Relaxed structures: P63/mmc Hf(10-10) on Fm-3m HfC(100)

2 cells of Hf(10-10) on 3 of HfC(100), with [1-210] along [011]; the film is strained by +2.9% and −2.2% in the plane and −0.6% along its normal. The learned potential PET-MAD placed the film on the substrate, for up to three pairs of terminations. DFT then relaxed up to 6 Å on each side of the interface, with the rest of the substrate held and the rest of the film rigid, and the same atoms of each slab alone.

The interface (C15Hf35), relaxed in r2SCAN+rVV10:
50
Lattice="3.2753 0 0 0 9.826 0 0 0 38.4" pbc="T T F"
C 1.636 1.635 7.6
C 1.636 4.91 7.6
C 1.636 8.185 7.6
Hf 3.275 0 7.681
Hf 3.275 3.275 7.681
Hf 3.275 6.551 7.681
Hf 1.638 1.639 9.939
C 3.273 3.273 9.884
Hf 1.638 4.914 9.939
C 3.273 6.548 9.884
Hf 1.638 8.189 9.939
C 3.273 9.824 9.884
Hf 0 0 12.216
C 1.638 1.638 12.216
Hf 0 3.275 12.216
C 1.638 4.913 12.216
Hf 0 6.551 12.216
C 1.638 8.188 12.216
Hf 1.638 8.189 14.392
Hf 1.639 1.651 14.553
C 0.001 3.276 14.613
Hf 1.639 4.9 14.553
C 0.001 6.585 14.557
C 0.001 9.792 14.557
Hf 0.002 6.569 16.763
Hf 0.002 9.809 16.763
C 1.639 1.54 16.881
Hf 0.001 3.276 16.916
C 1.639 5.012 16.882
C 1.64 8.19 17.776
Hf 1.64 1.079 19.088
Hf 1.64 5.472 19.088
Hf 0.002 8.189 19.536
Hf 0.003 3.275 20.27
Hf 0.002 0.785 21.803
Hf 0.002 5.767 21.802
Hf 1.641 8.189 22.568
Hf 1.641 3.276 22.778
Hf 1.64 0.82 24.569
Hf 1.64 5.733 24.569
Hf 0.004 3.276 25.431
Hf 0.004 8.189 25.431
Hf 3.265 0.821 27.294
Hf 3.265 5.734 27.294
Hf 1.63 3.279 28.18
Hf 1.63 8.193 28.18
Hf 1.622 0.821 29.985
Hf 1.622 5.734 29.985
Hf 3.259 3.281 30.848
Hf 3.259 8.194 30.848

The strained slab of P63/mmc Hf(10-10) alone (Hf20), relaxed in r2SCAN+rVV10:
20
Lattice="3.2753 0 0 0 9.826 0 0 0 25.6" pbc="T T F"
Hf 1.66 0.821 6.947
Hf 1.659 5.734 6.947
Hf 0.022 3.277 7.78
Hf 0.021 8.191 7.781
Hf 0.027 0.82 9.621
Hf 0.026 5.733 9.622
Hf 1.663 3.277 10.483
Hf 1.663 8.19 10.483
Hf 1.669 0.82 12.374
Hf 1.669 5.733 12.374
Hf 0.033 3.276 13.236
Hf 0.033 8.189 13.236
Hf 0.018 0.821 15.099
Hf 0.018 5.734 15.099
Hf 1.659 3.279 15.985
Hf 1.659 8.193 15.985
Hf 1.651 0.821 17.79
Hf 1.651 5.734 17.79
Hf 0.012 3.281 18.653
Hf 0.012 8.194 18.653
